Relaxed structures: amorphous Al78Ca12Si10 oxide

A learned potential made each cell by melting and quenching, and DFT then relaxed it at 0 K.

A cell of the glass, with its volume free (Al32Ca5O61Si4), relaxed in r2SCAN+rVV10:
102
Lattice="10.5693 0 0 0 10.5693 0 0 0 10.5693" pbc="T T T"
O 7.585 5.871 0.263
O 4.83 9.465 0.534
O 0.184 2.394 0.606
O 3.604 6.04 0.585
O 10.347 5.164 0.952
O 7.577 8.627 0.98
Al 6.482 10.087 1.032
O 8.121 3.631 1.075
O 3.093 0.978 1.331
Al 6.7 2.669 1.291
O 7.298 1.05 1.435
O 2.553 3.948 1.36
Al 0.778 3.824 1.48
O 2.28 8.68 1.565
Al 8.684 5.234 1.669
Ca 9.567 1.037 2.113
Al 4.077 9.426 2.106
Al 3.126 6.627 2.176
Al 8.766 8.377 2.24
O 10.236 9.304 2.205
O 5.592 3.613 2.416
O 9.005 6.723 2.539
Al 3.798 3.708 2.608
O 4.321 7.771 2.73
O 5.78 10.003 2.701
Si 2.705 1.093 2.891
O 1.503 6.756 2.889
Al 1.1 8.569 2.95
O 1.115 1.236 3.143
O 0.703 4.06 3.316
O 8.249 4.73 3.479
O 3.66 5.256 3.498
O 3.249 10.259 3.481
O 3.363 2.381 3.599
Al 6.431 4.497 3.776
O 6.335 6.241 3.824
O 7.969 8.522 3.827
O 9.494 2.284 4.029
Al 0.765 5.681 4.06
Al 6.763 9.81 4.121
Al 5.203 7.488 4.206
Al 0.627 2.5 4.262
Al 8.254 6.682 4.295
O 1.203 8.819 4.67
Al 8.58 3.533 4.752
O 7.708 0.405 4.945
O 10.114 6.609 4.912
O 6.837 3.345 5.013
O 5.665 8.898 5.139
Si 3.451 5.594 5.165
O 3.815 7.155 5.269
O 1.876 5.359 5.441
Ca 3.351 9.484 5.584
O 1.305 2.496 5.868
Al 0.218 8.028 5.873
O 4.528 4.808 6.03
O 7.677 6.432 5.995
Al 8.793 10.284 6.124
O 9.172 4.038 6.329
O 10.062 0.786 6.46
O 9.267 8.658 6.493
Ca 7.219 2.097 6.8
Si 0.901 1.333 6.98
O 2.077 0.227 7.101
Ca 6.672 8.152 7.112
Al 8.487 5.465 7.222
Ca 0.817 4.362 7.276
O 7.57 10.47 7.434
O 1.014 8.334 7.458
Al 5.284 4.535 7.587
O 5.315 2.79 7.654
O 4.158 9.236 7.773
O 9.983 6.196 7.968
O 7.001 4.849 8.168
Al 2.356 9.329 8.199
O 0.66 2.2 8.356
Al 9.846 8.124 8.432
O 8.119 7.663 8.736
O 4.196 5.239 8.845
Si 8.172 0.054 8.96
O 8.494 1.643 9.186
Al 4.864 2.326 9.23
O 9.52 9.797 9.154
O 9.308 4.179 9.314
Al 5.005 9.597 9.333
O 4.344 0.69 9.411
O 1.446 4.924 9.43
O 5.613 7.709 9.43
O 2.77 7.948 9.449
Al 9.986 2.539 9.571
Al 4.095 6.844 9.637
O 3.23 2.799 9.742
O 6.761 10.21 9.732
Al 10.487 5.724 9.758
O 1.794 10.206 9.753
Al 7.565 4.296 9.887
O 0.124 7.55 10.068
Al 2.764 1.08 10.189
O 6.093 3.122 10.242
Al 2.961 4.51 10.169
Al 7.24 7.481 10.193
Al 1.507 8.58 10.532

A cell of the glass, with its volume free (Al32Ca5O61Si4), relaxed in r2SCAN+rVV10:
102
Lattice="10.5469 0 0 0 10.5469 0 0 0 10.5469" pbc="T T T"
Al 4.393 8.552 0.021
Al 7.735 9.523 0.077
O 4.25 4.323 0.175
O 2.725 9.199 0.166
O 6.74 6.077 0.374
O 6.017 9.211 0.367
Si 7.953 5.043 0.628
O 7.623 3.483 0.757
Ca 0.499 4.977 1.018
Al 8.857 2.217 1.071
Ca 5.482 0.869 1.245
O 2.378 6.291 1.216
O 0.797 0.769 1.387
O 8.54 8.956 1.534
O 2.165 3.499 1.625
Al 9.97 9.975 1.631
Al 2.093 10.051 1.553
O 4.437 7.766 1.686
Al 3.86 3.837 1.841
O 8.514 5.654 2.018
O 10.041 3.171 2.077
O 3.424 0.362 2.19
Al 1.009 2.35 2.204
Ca 6.773 7.723 2.236
O 8.893 0.834 2.328
Si 3.451 6.711 2.381
O 0.817 9.069 2.516
O 4.667 2.521 2.596
O 4.145 5.287 2.845
O 0.206 6.188 3.084
O 6.271 10.325 3.371
Si 9.199 5.923 3.478
Al 3.515 1.537 3.571
Al 7.869 0.44 3.718
O 2.644 7.19 3.699
Al 0.959 7.672 3.663
O 1.748 2.068 3.806
O 8.529 7.325 3.964
O 5.477 7.846 4.069
Al 5.046 9.531 4.349
O 7.287 1.953 4.459
O 8.997 4.691 4.473
O 3.647 0.042 4.625
O 8.867 10.15 4.928
O 4.122 2.706 5.111
Al 8.369 3.241 5.129
Ca 3.484 5.183 5.062
Al 0.89 2.085 5.343
O 0.204 7.81 5.32
Al 9.052 8.401 5.357
Al 5.865 2.404 5.458
O 0.934 0.327 5.692
O 9.695 2.176 5.658
Al 6.051 7.582 5.666
O 6.827 3.807 5.909
Al 2.485 10.074 5.876
O 2.571 8.388 6.112
O 5.361 6.053 6.188
O 7.622 7.952 6.242
O 5.261 9.182 6.165
Al 9.823 0.334 6.434
O 1.839 3.025 6.463
Al 3.52 2.203 6.835
O 5.355 1.544 6.902
O 2.109 5.899 6.868
Al 1.184 7.498 6.86
Al 6.603 5.074 7.072
O 3.203 0.434 7.221
O 9.409 9.303 7.217
O 8.184 5.572 7.545
Al 5.069 10.394 7.509
Ca 3.96 7.46 7.554
Al 1.811 4.359 7.805
Al 7.526 8.682 7.874
O 10.274 1.106 8.028
O 3.549 3.511 8.046
O 10.384 4.2 7.959
O 10.363 6.926 8.142
O 7.88 2.563 8.166
O 6.782 10.312 8.153
O 6.214 7.512 8.259
O 1.355 8.814 8.284
Al 9.554 2.656 8.445
Si 9.508 5.556 8.408
O 5.831 4.757 8.629
Al 10.143 8.733 8.827
O 4.252 9.401 8.812
Al 6.988 1.353 9.008
Al 2.567 9.983 9.012
Al 4.804 3.448 9.285
O 8.426 8.456 9.377
O 2.082 0.996 9.541
O 1.757 5.019 9.453
Al 5.9 6.325 9.452
O 5.433 1.887 9.656
Al 0.408 0.931 9.815
O 4.21 6.858 9.75
O 9.16 5.333 10.032
O 9.971 2.369 10.167
Al 3.082 5.624 10.321
O 10.33 9.856 10.277
O 7.765 0.792 10.541

A cell of the glass, with its volume free (Al32Ca5O61Si4), relaxed in r2SCAN+rVV10:
102
Lattice="10.4358 0 0 0 10.4358 0 0 0 10.4358" pbc="T T T"
O 5.321 7.649 0.111
O 9.895 5.343 0.208
Al 3.937 4.201 0.417
O 2.656 7.074 0.635
Al 8.612 6.364 0.782
O 0.407 2.403 0.916
O 7.128 5.404 0.962
Ca 8.271 3.153 1.057
O 8.523 0.835 1.287
O 5.532 0.953 1.312
Al 10.317 0.546 1.384
Al 4.187 7.203 1.455
Al 6.99 10.357 1.534
O 4.531 5.434 1.671
O 3.293 2.951 1.788
O 6.17 3.285 2.002
Ca 1.116 6.058 2.038
O 7.418 8.695 2.039
Al 4.829 2.235 2.249
Al 1.623 2.625 2.258
O 9.315 6.816 2.307
Al 6.037 4.951 2.512
O 1.31 0.97 2.744
O 4.603 8.401 2.651
O 10.055 9.762 2.789
Al 8.954 8.448 2.852
O 1.052 3.957 3.187
O 6.631 6.466 3.367
Al 6.182 8.368 3.492
Ca 2.944 9.74 3.509
O 6.491 10.243 3.533
O 1.829 7.662 3.564
O 4.523 1.565 3.841
O 8.323 4.189 3.856
Al 0.139 0.429 4.14
Al 8.373 6.085 4.096
O 3.862 6.124 4.241
Al 10.128 3.877 4.335
O 5.612 4.383 4.339
Si 5.849 0.922 4.501
O 9.822 2.038 4.473
O 8.5 7.9 4.453
O 10.047 5.737 4.58
Si 2.681 7.063 4.773
O 7.057 1.957 4.912
Al 5.58 6.135 4.948
Al 7.034 3.834 5.25
O 5.699 7.958 5.206
O 1.497 10.432 5.191
Ca 3.16 4.069 5.45
O 9.263 10.217 5.357
Al 8.62 1.362 5.702
O 7.429 5.681 5.706
O 5.298 0.179 5.823
O 3.128 8.31 5.803
Al 9.205 8.566 5.925
O 0.633 3.983 5.954
O 2.042 6.118 5.973
Al 0.297 5.914 6.16
O 0.296 7.808 6.396
O 4.926 6.07 6.633
Si 1.644 0.519 6.718
Al 4.64 7.84 6.747
O 2.911 1.494 6.811
O 8.668 2.856 6.771
O 6.224 3.541 6.94
O 0.258 1.276 7.149
Al 10.392 2.978 7.176
O 8.162 8.121 7.249
Si 5.901 0.106 7.294
O 7.441 0.703 7.289
Al 7.886 6.373 7.321
Al 1.885 7.881 7.316
O 9.507 5.657 7.512
O 3.673 3.854 7.595
O 1.738 9.697 7.838
Al 7.293 2.512 7.861
Al 5.167 4.806 7.853
O 5.512 9.056 7.856
O 3.472 7.591 8.205
O 5.159 1.162 8.289
Al 3.64 2.254 8.305
O 6.758 5.63 8.436
O 1.304 6.547 8.61
O 0.236 3.668 8.737
Al 0.006 5.431 9.002
Ca 8.581 9.354 9.207
O 2.203 1.698 9.315
O 4.553 5.427 9.531
Al 2.911 6.375 9.455
O 7.279 2.421 9.573
Al 1.983 10.347 9.562
Al 5.031 9.124 9.669
O 4.566 2.8 9.924
O 7.999 7.353 9.944
Al 5.798 1.489 10.037
Al 1.297 3.045 9.964
Al 6.364 6.328 10.005
O 6.53 10.116 10.049
O 3.559 9.893 10.078
O 2.237 4.503 10.335
O 0.443 10.115 10.39

A cell of the glass, with its volume free (Al32Ca5O61Si4), relaxed in r2SCAN+rVV10:
102
Lattice="10.5393 0 0 0 10.5393 0 0 0 10.5393" pbc="T T T"
O 8.211 8 0.214
Al 7.488 9.594 0.267
O 3.208 10.425 0.335
O 8.835 0.102 0.443
Al 4.972 9.936 0.38
O 5.317 1.228 0.514
O 0.196 6.942 0.538
O 5.772 6.429 0.554
O 0.883 4.386 0.682
Al 9.881 3.59 0.791
O 4.247 8.292 0.804
O 2.954 5.731 0.859
Al 2.418 8.807 0.873
Al 0.318 0.721 1
Al 3.354 1.583 0.96
Al 9.799 8.311 1.146
O 0.667 9.524 1.063
Al 7.155 5.244 1.231
O 6.315 3.692 1.29
Al 1.382 6.157 1.627
O 6.305 9.403 1.577
Si 5.857 2.234 1.707
O 8.89 4.708 1.725
O 1.784 1.453 1.833
O 9.795 2.028 1.765
Al 5.688 7.694 1.919
O 2.178 7.74 2.311
O 4.355 2.208 2.47
O 7.069 6.58 2.504
O 6.95 1.506 2.662
O 9.447 8.278 2.871
Al 8.603 1.953 3.094
O 0.668 5.859 3.279
Al 1.458 2.074 3.429
Al 9.608 4.641 3.37
O 4.789 7.888 3.442
O 0.495 3.518 3.477
Al 8.151 7.353 3.645
Al 3.122 7.319 3.751
O 8.537 3.397 4.028
O 3.213 5.534 4.016
O 9.028 0.789 4.343
Al 4.28 2.354 4.277
Al 1.721 4.57 4.315
O 2.644 2.988 4.446
O 8.998 5.976 4.416
Ca 6.731 0.075 4.537
O 1.348 0.779 4.544
O 7.189 8.46 4.563
Ca 10.457 9.609 4.638
O 5.32 3.603 4.832
O 4.564 0.764 4.926
Al 0.088 6.678 4.94
O 1.64 7.834 4.95
Al 5.641 7.809 5.14
Al 4.55 5.148 5.194
O 5.999 6.107 5.447
Ca 7.376 4.35 5.601
O 3.906 7.382 5.58
O 0.821 5.255 5.751
Al 9.34 1.588 5.961
O 9.824 7.864 5.979
Al 1.326 1.48 6.181
O 7.565 1.78 6.208
Si 2.608 7.943 6.308
O 0.115 2.814 6.356
Al 4.149 0.157 6.534
O 5.526 9.213 6.469
O 3.644 4.671 6.646
O 10.488 0.383 6.701
O 2.837 9.412 6.878
O 2.797 1.349 7.122
Al 0.025 4.535 7.24
O 8.808 4.316 7.374
O 2.218 6.876 7.468
O 5.362 1.006 7.606
Si 6.846 1.648 7.674
Al 9.386 7.683 7.653
Si 2.745 5.361 7.763
Al 6.091 8.668 8.045
O 7.659 7.771 8.114
O 10.295 6.201 8.242
Ca 4.157 2.856 8.267
O 6.555 3.148 8.291
O 1.558 4.359 8.302
O 7.972 0.851 8.497
Ca 1.393 10.246 8.555
O 10.389 8.667 8.744
Al 7.982 4.058 8.867
O 5.296 7.327 8.869
O 3.618 5.3 9.145
Al 0.693 7.256 9.375
O 6.168 9.65 9.571
Al 9.161 1.258 9.663
Al 6.976 6.965 9.686
O 0.359 1.203 9.846
O 2.325 7.861 9.849
O 8.96 3.019 9.92
O 7.649 5.369 9.938
Al 4.073 6.795 10.222
O 3.188 2.825 10.302
Al 2.424 4.373 10.343

A cell of the glass, with its volume free (Al32Ca5O61Si4), relaxed in r2SCAN+rVV10:
102
Lattice="10.6625 0 0 0 10.6625 0 0 0 10.6625" pbc="T T T"
O 7.629 9.701 0.109
Al 6.683 0.491 0.158
O 5.362 4.588 0.328
O 9.99 2.363 0.351
O 10.291 5.217 0.5
Al 3.939 9.653 0.456
Al 3.84 3.868 0.627
Al 6.799 8.277 0.686
O 2.052 2.677 0.785
O 2.525 5.125 0.815
Si 8.546 2.957 0.868
O 7.986 6.927 0.936
O 7.37 1.863 1.002
O 5.241 0.155 1.141
Al 1.751 7.763 1.201
O 3.349 8.302 1.409
O 2.78 0.172 1.506
Al 0.625 2.438 1.723
O 0.559 8.873 1.99
Al 4.112 1.051 2.171
O 4.387 2.858 2.217
O 8.738 3.461 2.38
Al 1.951 5.105 2.496
O 6.619 8.351 2.48
Al 1.487 10.276 2.527
O 1.513 6.76 2.706
Al 8.031 6.928 2.744
O 0.538 1.073 2.808
O 0.701 3.893 2.826
O 9.67 6.177 3.115
Ca 6.865 2.475 3.227
O 3.528 5.081 3.268
Al 0.007 7.653 3.268
Al 9.746 4.465 3.424
O 7.185 5.733 3.62
O 8.977 8.493 3.551
Al 7.406 9.46 3.568
Si 4.145 3.668 3.736
O 4.427 0.709 3.83
Ca 3.845 7.468 3.805
O 7.522 0.518 3.884
O 2.393 9.583 3.889
O 3.04 2.834 4.504
O 5.572 3.803 4.505
Si 3.523 10.376 4.764
O 9.541 3.607 4.933
Ca 0.293 1.608 5.011
O 0.256 7.881 5.044
Al 6.427 5.353 5.091
O 4.61 9.25 5.215
O 7.317 9.026 5.271
O 5.142 6.388 5.541
Al 9.236 8.733 5.464
Al 7.856 0.514 5.641
O 2.579 6.657 5.673
O 2.604 0.547 5.848
O 9.511 10.515 5.776
Al 3.002 2.363 6.191
Si 1.09 7.013 6.21
O 7.703 2.221 6.33
Al 8.629 3.735 6.42
O 7.664 5.24 6.459
Al 5.939 9.124 6.465
O 1.36 2.792 6.599
O 0.384 5.604 6.573
Al 3.88 5.906 6.658
O 3.74 4.105 6.852
O 9.073 7.885 6.938
O 6.737 0.087 6.968
Al 0.653 4.131 7.423
O 4.172 1.665 7.46
O 1.253 7.933 7.528
Al 8.017 6.681 7.707
O 6.651 7.936 7.7
O 4.631 9.292 7.753
O 9.687 3.485 7.861
Al 6.979 1.658 7.975
Ca 1.575 10.235 8.072
Al 4.529 3.266 8.159
O 4.218 6.413 8.277
O 6.258 3.345 8.42
Al 4.514 0.207 8.487
Ca 8.444 9.632 8.596
Al 5.139 7.807 8.688
O 8.45 1.279 8.889
Al 0.186 7.819 8.937
O 0.875 1.563 8.97
O 9.538 6.647 8.991
Al 9.909 2.144 9.106
O 1.354 4.259 9.063
O 7.244 5.985 9.204
O 10.508 9.474 9.172
O 5.941 0.859 9.273
O 3.29 10.413 9.635
Al 1.981 2.65 9.708
O 3.687 3.057 9.665
Al 6.512 4.527 9.752
O 1.273 7.193 10.258
Al 1.135 5.418 10.377
Al 8.81 5.846 10.402
O 5.317 8.403 10.36
O 8.087 4.085 10.481

A cell of the glass, with its volume free (Al32Ca5O61Si4), relaxed in r2SCAN+rVV10:
102
Lattice="10.5227 0 0 0 10.5227 0 0 0 10.5227" pbc="T T T"
Ca 2.743 2.066 0.338
Al 8.12 6.033 0.454
Al 2.2 5.501 0.616
Al 5.438 4.982 0.668
O 9.755 5.121 0.661
O 4.835 3.243 0.816
O 7.294 4.358 0.821
Al 10.381 0.068 0.936
O 1.493 3.884 0.858
Si 10.41 3.682 1.049
O 5.038 8.426 1.11
O 10.217 8.753 1.064
O 8.657 0.582 1.362
Al 4.594 10.057 1.387
O 5.855 0.663 2.058
O 1.877 6.415 2.057
O 8.372 6.705 2.066
Al 5.119 2.29 2.254
O 5.081 5.496 2.412
O 0.654 0.723 2.504
O 9.984 3.18 2.518
Al 9.131 8.195 2.46
O 3.274 9.807 2.521
Al 7.489 0.301 2.73
Ca 3.83 7.524 2.859
O 3.444 2.035 3.002
Ca 8.415 4.743 3.123
O 7.938 9.238 3.109
Al 2.314 0.536 3.199
O 6.16 3.208 3.379
Al 9.914 1.611 3.485
O 0.082 8.036 3.528
Al 1.046 6.533 3.615
O 8.1 1.646 3.728
Si 5.524 4.686 3.747
O 10.309 5.54 4.465
O 6.663 5.432 4.599
O 2.46 6.726 4.608
O 4.287 4.222 4.694
O 9.854 0.019 4.777
Al 3.078 2.626 4.77
O 2.256 0.846 4.912
O 5.776 0.918 4.949
O 1.953 4.045 4.889
O 10.402 2.404 4.964
Al 10.256 8.899 5.013
Al 6.988 2.12 5.085
O 8.837 7.825 5.366
Al 0.305 3.987 5.518
Al 3.153 5.408 5.504
Al 9.3 6.151 5.971
O 4.662 6.433 6.033
Al 9.896 1.153 6.112
O 6.144 8.701 6.122
O 1.097 8.824 6.147
O 3.782 9.436 6.09
O 9.159 4.402 6.209
Al 5.326 10.344 6.162
O 6.543 3.5 6.316
Al 2.159 10.325 6.412
O 8.276 1.739 6.501
O 3.358 2.413 6.525
Al 6.065 5.342 6.471
Si 7.594 8.073 6.457
O 7.511 6.464 6.833
Al 4.381 7.957 6.92
Al 8.109 3.371 7.129
O 0.076 6.443 7.121
O 0.552 0.615 7.245
O 0.792 3.402 7.249
O 2.8 4.892 7.225
Si 2.401 3.297 7.488
Al 1.245 7.675 7.524
O 8.332 8.993 7.514
O 5.249 0.512 7.758
O 2.944 7.262 7.823
O 5.304 5.029 8.105
O 2.535 10.181 8.206
Ca 5.241 2.639 8.486
Al 3.739 5.727 8.537
O 8.195 4.033 8.697
O 4.97 8.462 8.676
Ca 10.334 4.875 8.751
Al 4.19 10.128 8.819
O 0.437 8.602 8.884
Al 0.805 10.431 8.857
O 2.94 3.029 8.962
Al 8.813 8.784 9.133
O 9.448 10.436 9.549
O 7.059 1.807 9.825
O 9.054 7.122 9.798
O 1.292 6.295 9.868
O 7.28 9.231 10.077
Al 8.025 3.192 10.209
Al 5.908 8.071 10.173
Al 7.879 0.377 10.276
O 4.216 0.317 10.408
O 1.211 0.495 10.449
O 3.809 5.56 10.354
O 6.421 6.422 10.447
Al 0.203 7.547 10.359
O 9.736 2.713 10.459
